Relaxed structures from a DFT study of a free-standing (110) film of 8 cation layers cut from tetragonal (P42/nmc) HfO2; indexed on a 3.6 × 3.6 × 5.2 Å cell, with 2 × (O replaced by 2 F) on each face per 26 Å² cell

They can include metastable forms, forms that only their symmetry keeps from distorting, and reference structures, such as a clean host or a free molecule. Many lattices were held, and may come from another functional. Learned potentials proposed many of the starting structures, and made any amorphous part.

A film (8 F, 16 Hf and 28 O atoms), relaxed in r2SCAN+rVV10:
52
Lattice="5.0421 0 0 0 5.1571 0 0 0 34.2" pbc="T T F"
F 1.028 1.027 6.987
F 3.549 1.554 6.987
F 1.344 3.741 7.39
F 3.865 3.997 7.391
Hf 2.484 0.174 8.189
Hf 5.005 2.407 8.189
O 4.257 0.72 9.206
O 1.736 1.861 9.206
O 4.329 3.262 9.894
O 1.808 4.476 9.894
Hf 2.502 2.732 10.879
Hf 5.023 5.007 10.879
O 1.248 1.206 11.876
O 3.769 1.376 11.876
O 1.254 3.78 12.246
O 3.775 3.959 12.247
Hf 2.497 0.151 13.24
Hf 5.019 2.431 13.24
O 4.26 0.727 14.269
O 1.739 1.855 14.269
O 4.307 3.297 14.912
O 1.786 4.442 14.912
Hf 2.551 2.698 15.919
Hf 0.03 5.042 15.919
O 1.322 1.126 17.032
O 3.843 1.457 17.033
O 1.231 3.66 17.208
O 3.752 4.08 17.208
Hf 2.453 0.023 18.378
Hf 4.974 2.56 18.379
O 3.734 1.049 19.636
O 1.213 1.534 19.636
O 3.746 3.597 19.661
O 1.225 4.143 19.661
Hf 4.989 0.006 20.912
Hf 2.468 2.576 20.912
O 1.167 3.644 22.105
O 3.688 4.095 22.105
O 1.086 1.11 22.243
O 3.607 1.472 22.243
Hf 4.898 2.673 23.386
Hf 2.377 5.066 23.386
O 3.163 3.321 24.401
O 0.642 4.419 24.401
O 3.303 0.791 24.969
O 0.782 1.792 24.969
Hf 4.987 0.149 26.051
Hf 2.466 2.433 26.051
F 1.013 3.665 26.882
F 3.534 4.075 26.882
F 1.443 0.971 27.213
F 3.964 1.612 27.213

A film (8 F, 16 Hf and 28 O atoms), relaxed in r2SCAN+rVV10:
52
Lattice="5.0421 0 0 0 5.1571 0 0 0 34.5" pbc="T T F"
F 0.993 1.835 6.986
F 1.516 4.413 6.986
F 3.572 2.332 7.489
F 3.98 4.911 7.489
Hf 2.324 0.789 8.207
Hf 0.186 3.367 8.207
O 1.477 2.329 9.354
O 1.034 4.907 9.354
O 3.485 0.908 9.886
O 4.068 3.487 9.885
Hf 2.691 2.512 11.005
Hf 4.863 5.091 11.005
O 1.281 1.128 12.016
O 1.231 3.707 12.016
O 3.806 1.333 12.351
O 3.748 3.912 12.351
Hf 0.141 2.523 13.382
Hf 2.371 5.101 13.382
O 1.179 1.262 14.633
O 1.334 3.84 14.633
O 3.599 0.493 14.863
O 3.956 3.071 14.863
Hf 2.557 2.134 15.999
Hf 4.999 4.713 15.999
O 1.257 3.189 17.25
O 3.778 3.656 17.25
O 1.257 0.611 17.25
O 3.778 1.077 17.25
Hf 5 2.134 18.501
Hf 2.557 4.713 18.501
O 3.957 0.493 19.637
O 3.6 3.072 19.637
O 1.335 1.262 19.866
O 1.18 3.84 19.867
Hf 2.373 2.522 21.118
Hf 0.143 5.1 21.118
O 3.751 1.333 22.15
O 3.808 3.911 22.149
O 1.233 1.127 22.484
O 1.284 3.705 22.484
Hf 4.866 2.511 23.495
Hf 2.694 5.09 23.495
O 4.071 0.908 24.615
O 3.489 3.486 24.614
O 1.039 2.326 25.145
O 1.48 4.905 25.146
Hf 0.191 0.788 26.293
Hf 2.328 3.366 26.293
F 3.985 2.332 27.011
F 3.576 4.91 27.011
F 1.522 1.834 27.513
F 0.998 4.413 27.514

A film (8 F, 16 Hf and 28 O atoms), relaxed in r2SCAN+rVV10:
52
Lattice="5.0421 0 0 0 5.1571 0 0 0 34.2" pbc="T T F"
F 0.974 1.037 6.983
F 3.495 1.546 6.983
F 1.271 3.753 7.398
F 3.792 3.987 7.398
Hf 2.423 0.178 8.191
Hf 4.944 2.405 8.191
O 4.206 0.714 9.2
O 1.684 1.869 9.2
O 4.272 3.256 9.903
O 1.751 4.483 9.902
Hf 2.433 2.738 10.883
Hf 4.954 5.001 10.883
O 1.178 1.217 11.863
O 3.698 1.364 11.863
O 1.182 3.796 12.256
O 3.703 3.942 12.257
Hf 2.435 0.164 13.233
Hf 4.956 2.417 13.233
O 4.265 0.676 14.212
O 1.743 1.905 14.213
O 4.26 3.254 14.947
O 1.739 4.482 14.947
Hf 2.429 2.744 15.929
Hf 4.95 4.992 15.928
O 1.173 1.223 16.895
O 3.694 1.355 16.894
O 1.173 3.801 17.305
O 3.694 3.934 17.305
Hf 2.428 0.164 18.271
Hf 4.949 2.413 18.271
O 4.26 0.673 19.251
O 1.738 1.902 19.251
O 4.262 3.251 19.987
O 1.741 4.481 19.987
Hf 2.431 2.74 20.967
Hf 4.952 4.992 20.967
O 1.177 1.214 21.942
O 3.698 1.359 21.942
O 1.172 3.792 22.337
O 3.693 3.939 22.337
Hf 2.427 0.155 23.316
Hf 4.948 2.418 23.316
O 4.266 0.672 24.296
O 1.745 1.9 24.297
O 4.198 3.286 25
O 1.677 4.443 24.999
Hf 2.415 2.751 26.009
Hf 4.936 4.978 26.008
F 1.26 1.171 26.801
F 3.781 1.4 26.8
F 0.967 3.611 27.217
F 3.488 4.117 27.217

A film (8 F, 16 Hf and 28 O atoms), relaxed in r2SCAN+rVV10:
52
Lattice="5.0421 0 0 0 5.1571 0 0 0 34.7" pbc="T T F"
F 1.485 0.226 7.023
F 1.024 2.804 7.023
F 3.913 0.624 7.567
F 3.639 3.202 7.567
Hf 2.308 1.733 8.263
Hf 0.201 4.312 8.263
O 0.892 0.806 9.351
O 1.618 3.385 9.351
O 3.363 1.692 10.02
O 4.188 4.271 10.019
Hf 4.843 0.809 11.086
Hf 2.71 3.387 11.086
O 1.222 2.084 11.986
O 1.289 4.662 11.985
O 3.812 2.173 12.49
O 3.741 4.751 12.49
Hf 2.319 0.872 13.388
Hf 0.192 3.451 13.388
O 0.738 0.087 14.396
O 1.774 2.665 14.395
O 3.26 0.748 15.196
O 4.294 3.327 15.195
Hf 2.713 2.54 16.202
Hf 4.842 5.119 16.203
O 1.216 1.25 17.09
O 1.297 3.829 17.089
O 3.818 1.322 17.61
O 3.737 3.9 17.61
Hf 2.322 0.032 18.497
Hf 0.192 2.61 18.497
O 1.774 1.823 19.504
O 0.74 4.401 19.505
O 4.296 2.485 20.304
O 3.261 5.063 20.304
Hf 2.715 1.699 21.312
Hf 4.842 4.277 21.312
O 1.223 0.397 22.21
O 1.293 2.976 22.21
O 3.813 0.488 22.714
O 3.746 3.066 22.715
Hf 0.192 1.762 23.614
Hf 2.325 4.341 23.614
O 1.672 0.879 24.68
O 0.847 3.457 24.68
O 4.143 1.764 25.349
O 3.416 4.343 25.349
Hf 2.727 0.837 26.437
Hf 4.834 3.416 26.437
F 1.123 1.947 27.133
F 1.396 4.525 27.133
F 3.55 2.345 27.677
F 4.011 4.924 27.677
